Relaxed structures: P63/mmc Zr(0001) on Fm-3m HoTe(100)

12 cells of Zr(0001) on 6 of HoTe(100), with [11-20] along [01-3]; the film is strained by +4.6% and −2.3% in the plane and −1.1% along its normal. The learned potential PET-MAD placed the film on the substrate, for up to three pairs of terminations. DFT then relaxed up to 6 Å on each side of the interface, with the rest of the substrate held and the rest of the film rigid, and the same atoms of each slab alone.

The interface (Ho24Te24Zr60), relaxed in r2SCAN+rVV10:
108
Lattice="4.3053 8.6106 0 -8.6106 8.6106 0 0 0 35.84" pbc="T T F"
Te 0.009 4.272 6.702
Te -4.296 8.577 6.702
Te 0.009 8.578 6.702
Te -4.296 12.883 6.702
Te 0.009 12.883 6.702
Te -4.296 17.188 6.702
Ho -2.144 6.425 7.392
Ho 2.161 6.425 7.392
Ho -6.449 10.73 7.392
Ho -2.144 10.73 7.392
Ho 2.161 10.73 7.392
Ho -2.144 15.036 7.392
Ho 0.009 4.268 9.809
Ho -4.297 8.573 9.809
Ho 0.009 8.573 9.809
Ho -4.297 12.879 9.809
Ho 0.009 12.879 9.809
Ho -4.297 17.184 9.809
Te -2.144 6.424 10.351
Te 2.162 6.424 10.351
Te -6.449 10.729 10.351
Te -2.144 10.729 10.351
Te 2.162 10.729 10.351
Te -2.144 15.034 10.351
Te -8.557 8.562 13.028
Te -4.287 8.581 13.002
Te -0.018 8.588 13.034
Te 0.056 12.85 12.97
Te -4.32 12.93 12.976
Te 0.008 4.268 13.24
Ho -2.152 6.431 13.485
Ho -6.419 10.736 13.451
Ho -2.144 10.746 13.546
Ho -2.107 15.019 13.536
Ho 2.159 6.499 13.599
Ho 2.167 10.65 13.581
Ho -4.289 8.633 16.044
Ho -3.938 12.767 15.99
Ho -0.261 12.916 15.98
Ho -0.082 0.178 16.117
Ho 0.199 8.322 16.116
Te -6.34 10.867 16.408
Ho 0.028 4.346 16.473
Te -2.312 6.329 16.453
Te 2.507 6.255 16.588
Te -6.483 6.588 16.567
Te -1.995 10.527 16.627
Te 1.942 10.876 16.597
Zr -2.046 12.865 18.817
Zr -2.907 4.343 18.918
Zr -5.542 12.744 18.893
Zr -4.805 7.031 19.011
Zr -6.772 9.698 19.041
Zr -0.161 10.165 18.984
Zr -3.957 15.536 18.986
Zr -1.213 1.379 19.143
Zr 1.461 7.211 19.148
Zr -1.619 7.343 19.08
Zr -3.591 10.021 19.089
Zr 0.118 4.295 19.581
Zr -3.728 11.935 21.444
Zr -0.526 11.992 21.441
Zr -3.301 6.128 21.503
Zr -5.628 14.571 21.49
Zr -2.278 14.722 21.488
Zr -1.68 3.204 21.619
Zr -8.434 8.847 21.552
Zr -5.135 8.912 21.558
Zr -1.95 9.122 21.55
Zr 1.243 9.067 21.587
Zr -6.869 11.63 21.567
Zr -0.204 6.26 21.66
Zr -1.339 1.379 24.072
Zr -3.132 4.249 24.072
Zr 0.097 4.249 24.072
Zr -4.926 7.119 24.072
Zr -1.697 7.119 24.072
Zr 1.532 7.119 24.072
Zr -6.72 9.99 24.072
Zr -3.491 9.99 24.072
Zr -0.262 9.99 24.072
Zr -5.285 12.86 24.072
Zr -2.056 12.86 24.072
Zr -3.85 15.73 24.072
Zr -1.555 3.266 26.658
Zr -3.349 6.136 26.658
Zr -0.12 6.136 26.658
Zr -8.372 9.006 26.658
Zr -5.143 9.006 26.658
Zr -1.914 9.006 26.658
Zr 1.315 9.006 26.658
Zr -6.936 11.877 26.658
Zr -3.708 11.877 26.658
Zr -0.479 11.877 26.658
Zr -5.501 14.747 26.658
Zr -2.272 14.747 26.658
Zr -1.34 1.406 29.061
Zr -3.134 4.277 29.061
Zr 0.096 4.277 29.061
Zr -4.927 7.147 29.061
Zr -1.698 7.147 29.061
Zr 1.531 7.147 29.061
Zr -6.721 10.017 29.061
Zr -3.492 10.017 29.061
Zr -0.263 10.017 29.061
Zr -5.286 12.887 29.061
Zr -2.057 12.887 29.061
Zr -3.851 15.757 29.061

The strained slab of P63/mmc Zr(0001) alone (Zr60), relaxed in r2SCAN+rVV10:
60
Lattice="4.3053 8.6106 0 -8.6106 8.6106 0 0 0 23.04" pbc="T T F"
Zr -3.166 4.226 6.546
Zr 0.08 4.217 6.547
Zr -4.943 7.093 6.546
Zr -1.726 7.096 6.546
Zr 1.512 7.083 6.545
Zr -6.751 9.965 6.545
Zr -3.508 9.953 6.546
Zr -0.299 9.972 6.546
Zr 2.947 9.963 6.545
Zr -5.316 12.837 6.546
Zr -2.075 12.832 6.545
Zr -3.888 15.711 6.545
Zr -1.598 3.21 8.932
Zr -3.39 6.077 8.936
Zr -0.161 6.077 8.932
Zr -8.414 8.948 8.936
Zr -1.954 8.944 8.937
Zr 1.273 8.948 8.93
Zr -5.186 8.951 8.932
Zr -6.977 11.815 8.937
Zr -3.747 11.819 8.931
Zr -0.521 11.818 8.936
Zr -5.544 14.687 8.935
Zr -2.316 14.692 8.931
Zr -1.332 1.341 11.521
Zr -3.126 4.211 11.521
Zr 0.103 4.211 11.521
Zr -4.92 7.081 11.521
Zr -1.691 7.081 11.521
Zr 1.538 7.081 11.521
Zr -6.714 9.952 11.521
Zr -3.485 9.952 11.521
Zr -0.256 9.952 11.521
Zr -5.279 12.822 11.521
Zr -2.05 12.822 11.521
Zr -3.844 15.692 11.521
Zr -1.549 3.228 14.108
Zr -3.342 6.098 14.108
Zr -0.113 6.098 14.108
Zr -8.365 8.968 14.108
Zr -5.136 8.968 14.108
Zr -1.907 8.968 14.108
Zr 1.322 8.968 14.108
Zr -6.93 11.839 14.108
Zr -3.701 11.839 14.108
Zr -0.472 11.839 14.108
Zr -5.495 14.709 14.108
Zr -2.266 14.709 14.108
Zr -1.333 1.368 16.511
Zr -3.127 4.239 16.511
Zr 0.102 4.239 16.511
Zr -4.921 7.109 16.511
Zr -1.692 7.109 16.511
Zr 1.537 7.109 16.511
Zr -6.715 9.979 16.511
Zr -3.486 9.979 16.511
Zr -0.257 9.979 16.511
Zr -5.28 12.849 16.511
Zr -2.051 12.849 16.511
Zr -3.845 15.719 16.511
